Relaxed point defects in OSb2Sr4 (I-42d)

Each is one defect in a periodic cell, named by the atoms that it adds and removes. Nearby atoms may have rearranged, and its site needn't be the most stable one. Unless it was free, the lattice is the bulk crystal's, which may come from another functional.

One interstitial H atom (HO8Sb16Sr32, charge +1), loosely relaxed in r2SCAN:
57
Lattice="0 -10.6482 9.9935 10.6482 0 9.9935 -10.6482 0 9.9935" pbc="T T T"
Sr 0.54 -3.309 3.745
Sb 2.589 -2.668 6.266
Sr -3.304 -0.518 6.349
Sr -0.585 -8.405 8.687
Sr -5.817 -2.001 8.73
Sr 4.805 -2.003 8.681
Sb -2.645 -2.777 8.771
Sr 0.541 -2.012 8.806
Sb -2.685 -7.985 11.248
Sb 2.795 -2.646 11.233
Sr -2.005 -0.511 11.195
Sr 2.025 -5.838 11.315
Sr -2.001 -4.763 11.341
Sb -7.926 -2.608 11.265
Sr 8.421 -0.539 11.374
O 0.025 -5.289 12.52
Sb 2.653 -8.163 13.687
Sr 5.836 -7.367 13.744
Sr -0.498 -7.297 13.738
Sr 0.562 -3.262 13.686
Sr -4.773 -7.316 13.807
Sr -5.84 -3.283 13.811
Sr 4.817 -3.327 13.759
Sb 7.998 -2.586 13.816
Sb -2.645 -2.545 13.766
O 5.316 -5.356 14.932
O -5.302 -5.3 14.999
Sr 3.306 -5.898 16.116
Sb 8.044 -7.962 16.201
Sr -7.32 -5.854 16.192
Sr -3.307 -4.758 16.214
Sr 7.275 -4.798 16.215
Sb 2.657 -2.691 16.212
Sr 3.302 -10.117 16.294
Sb -2.571 -7.959 16.257
Sr -3.311 -0.493 16.282
O -5.325 -10.634 17.524
O 5.324 -10.631 17.491
Sr -4.805 -8.61 18.709
Sr 5.848 -8.623 18.691
Sb -8.029 -7.9 18.746
Sb 2.673 -7.843 18.738
Sr 0.668 -2.378 18.711
Sr -0.513 -8.624 18.793
Sb -2.588 -2.644 18.785
H -0.914 -0.498 19.215
O -0.168 -0.083 19.733
O 0.012 -10.641 19.99
Sr -8.732 -10.1 21.132
Sr 2.031 -10.105 21.177
Sb -2.74 -7.957 21.223
Sr 2.045 -5.854 21.335
Sr -1.987 -4.78 21.321
O 0.018 -5.312 22.507
Sr -0.513 -7.341 23.683
Sb 2.687 -8.09 23.752
Sr 3.313 -10.131 26.3

One interstitial H atom (HO16Sb32Sr64, charge -1), relaxed in r2SCAN:
113
Lattice="10.6482 10.6482 -9.9935 10.6482 10.6482 9.9935 10.6482 -10.6482 -9.9935" pbc="T T T"
Sr 20.759 3.315 -16.3
Sb 18.667 -2.567 -16.215
Sr 24.6 4.797 -13.798
Sr 17.917 6.003 -13.772
Sr 18.018 -0.489 -13.692
Sb 18.737 2.723 -13.733
O 15.996 0.018 -12.495
Sr 15.461 8.48 -11.561
Sr 15.476 -2.007 -11.308
Sr 16.51 2.059 -11.32
Sr 26.08 8.635 -11.3
Sb 13.297 -7.87 -11.241
Sr 20.769 2.031 -11.187
Sb 13.314 2.765 -11.248
Sb 23.964 2.772 -11.237
Sr 21.844 8.649 -11.162
Sb 18.716 7.903 -11.135
O 21.332 10.673 -9.96
O 10.643 10.642 -9.941
Sb 13.44 -2.666 -8.763
Sr 19.269 -0.52 -8.819
Sr 12.676 0.521 -8.81
Sb 13.482 7.955 -8.79
Sr 19.31 10.126 -8.765
Sr 29.903 10.131 -8.77
Sr 12.71 11.147 -8.817
Sr 23.355 11.188 -8.799
Sr 12.707 -5.864 -8.689
Sb 18.531 2.662 -8.739
Sr 12.676 4.788 -8.695
Sr 23.324 4.803 -8.677
Sr 19.285 5.859 -8.66
Sb 24.089 7.989 -8.724
O 10.684 -5.35 -7.528
O 10.655 5.316 -7.498
O 21.312 5.322 -7.474
Sb 8.067 -2.582 -6.351
Sr 11.195 -3.326 -6.325
Sb 18.592 -2.551 -6.279
Sb 13.316 2.551 -6.251
Sr 10.121 3.292 -6.3
Sr 20.778 3.3 -6.294
Sr 11.214 7.345 -6.335
Sr 21.843 7.345 -6.291
Sr 20.767 13.969 -6.333
Sr 15.432 -3.312 -6.187
Sr 16.506 3.295 -6.188
Sr 15.467 7.346 -6.202
Sr 26.125 7.329 -6.179
Sb 18.656 8.089 -6.211
Sb 13.311 13.189 -6.24
Sb 23.946 13.193 -6.247
Sr 16.499 13.948 -6.187
Sr 27.131 14.038 -6.17
O 5.348 5.305 -4.992
O 15.977 5.319 -5.008
O 15.975 15.966 -4.992
O 26.53 15.981 -4.96
Sb 8.088 2.599 -3.755
Sr 13.957 4.797 -3.818
Sr 24.622 4.789 -3.797
Sr 7.371 5.813 -3.795
Sr 17.996 5.846 -3.807
Sb 18.745 13.316 -3.755
Sr 24.494 15.474 -3.83
Sr 18.002 16.511 -3.811
H 5.827 -2.663 -3.746
Sb 13.211 -2.662 -3.747
Sr 7.269 -0.68 -3.713
Sr 18.002 -0.54 -3.683
Sr 13.953 0.526 -3.69
Sb 18.745 2.656 -3.74
Sb 13.217 7.986 -3.747
Sb 23.886 7.986 -3.747
Sr 17.996 10.125 -3.686
Sr 13.957 11.174 -3.676
Sr 24.622 11.182 -3.697
O 5.235 -0.01 -2.532
O 15.975 0.005 -2.503
O 15.977 10.652 -2.486
Sr 5.835 1.935 -1.323
Sr 16.5 2.024 -1.307
Sb 13.311 2.783 -1.254
Sb 8.019 7.89 -1.272
Sb 18.656 7.881 -1.281
Sr 15.467 8.625 -1.291
Sr 16.507 12.676 -1.306
Sr 10.111 2.008 -1.187
Sr 20.766 2.002 -1.161
Sr 11.214 8.626 -1.158
Sr 21.843 8.626 -1.203
Sr 20.778 12.67 -1.199
Sb 18.592 18.522 -1.216
Sr 21.782 19.238 -1.119
O 21.312 10.649 -0.02
O 10.656 10.655 0.004
Sb 7.86 2.662 1.244
Sr 19.285 10.111 1.168
Sr 12.676 11.183 1.202
Sb 18.532 13.31 1.245
Sb 18.507 2.66 1.257
Sr 12.71 4.825 1.322
Sr 8.607 5.84 1.275
Sr 19.31 5.845 1.272
Sb 13.482 8.017 1.296
Sr 19.269 16.491 1.325
O 10.644 5.33 2.447
Sr 11.135 7.382 3.618
Sb 13.314 13.206 3.755
Sr 16.51 13.913 3.826
Sr 15.461 7.491 4.068
Sb 12.895 7.985 6.247
Sr 13.847 11.144 6.33

One interstitial H atom (HO16Sb32Sr64, atomic moments summing to 0.4 μB), relaxed in r2SCAN:
113
Lattice="10.6482 10.6482 -9.9935 10.6482 10.6482 9.9935 10.6482 -10.6482 -9.9935" pbc="T T T"
Sr 20.763 3.308 -16.297
Sb 18.662 -2.567 -16.212
O 26.615 5.329 -14.981
Sr 24.59 4.796 -13.797
Sr 17.897 5.986 -13.771
Sr 18.01 -0.485 -13.693
Sb 18.729 2.73 -13.734
O 15.989 0.016 -12.497
Sr 15.451 8.498 -11.532
Sr 15.47 -2.011 -11.314
Sr 16.505 2.051 -11.314
Sr 26.076 8.625 -11.306
Sb 13.288 -7.872 -11.24
Sr 20.767 2.026 -11.19
Sb 13.315 2.769 -11.249
Sb 23.955 2.774 -11.236
Sb 18.681 7.912 -11.103
Sr 21.846 8.649 -11.149
O 21.329 10.677 -9.961
O 10.641 10.639 -9.933
Sb 13.439 -2.667 -8.762
Sr 19.269 -0.52 -8.819
Sr 12.682 0.525 -8.814
Sb 13.477 7.955 -8.782
Sr 29.902 10.129 -8.764
Sr 19.322 10.159 -8.75
Sr 12.705 11.153 -8.803
Sr 23.36 11.191 -8.802
Sr 12.712 -5.868 -8.686
Sb 18.531 2.657 -8.737
Sr 12.672 4.786 -8.694
Sr 23.33 4.798 -8.674
Sr 19.293 5.833 -8.653
Sb 24.087 7.99 -8.726
O 10.68 -5.354 -7.528
O 10.653 5.321 -7.497
O 21.314 5.319 -7.47
Sb 8.032 -2.589 -6.383
Sr 11.197 -3.326 -6.339
Sb 18.6 -2.554 -6.274
Sb 13.308 2.549 -6.252
Sr 10.119 3.297 -6.298
Sr 20.782 3.296 -6.287
Sr 11.208 7.348 -6.333
Sr 21.853 7.345 -6.296
Sr 20.76 13.977 -6.334
Sr 15.427 -3.301 -6.182
Sr 16.494 3.285 -6.195
Sr 15.451 7.345 -6.197
Sr 26.118 7.334 -6.174
Sb 18.654 8.088 -6.205
Sb 13.31 13.189 -6.236
Sb 23.935 13.196 -6.248
Sr 16.491 13.961 -6.188
Sr 27.122 14.028 -6.175
O 5.341 5.308 -4.991
O 15.966 5.313 -5.015
O 26.524 15.978 -4.963
Sb 8.081 2.593 -3.755
Sr 13.942 4.79 -3.823
Sr 24.613 4.791 -3.796
Sr 7.362 5.808 -3.795
Sr 17.97 5.82 -3.807
Sb 18.738 13.319 -3.756
Sr 24.49 15.456 -3.83
Sr 17.996 16.51 -3.809
H 5.802 -2.663 -3.747
Sb 13.184 -2.662 -3.747
Sr 7.249 -0.664 -3.715
Sr 17.996 -0.538 -3.685
Sr 13.941 0.528 -3.691
Sb 18.738 2.653 -3.739
Sb 13.218 7.986 -3.747
Sb 23.873 7.986 -3.747
Sr 17.97 10.151 -3.688
Sr 13.943 11.182 -3.673
Sr 24.613 11.181 -3.698
O 5.228 -0.007 -2.53
O 15.967 -0.005 -2.507
O 15.966 10.658 -2.48
Sr 5.826 1.944 -1.318
Sr 16.492 2.01 -1.306
Sb 13.309 2.783 -1.258
Sb 8.014 7.891 -1.277
Sb 18.655 7.884 -1.29
Sr 15.452 8.627 -1.298
Sr 16.493 12.686 -1.3
Sr 10.114 2.015 -1.192
Sr 20.76 1.995 -1.16
Sr 11.209 8.623 -1.16
Sr 21.853 8.627 -1.198
Sr 20.782 12.675 -1.208
Sb 18.601 18.526 -1.22
Sr 21.786 19.241 -1.098
O 10.653 10.651 0.002
O 21.314 10.652 -0.025
Sb 7.856 2.67 1.24
Sr 19.293 10.138 1.159
Sr 12.672 11.185 1.2
Sb 18.532 13.314 1.242
Sb 18.504 2.655 1.259
Sr 12.705 4.819 1.309
Sr 8.605 5.844 1.269
Sr 19.322 5.813 1.256
Sb 13.478 8.016 1.288
Sr 19.27 16.491 1.324
O 10.641 5.333 2.438
Sr 11.137 7.379 3.597
Sb 13.315 13.202 3.755
Sr 16.505 13.921 3.819
Sr 15.45 7.474 4.039
Sb 12.904 7.986 6.247
Sr 13.842 11.164 6.331
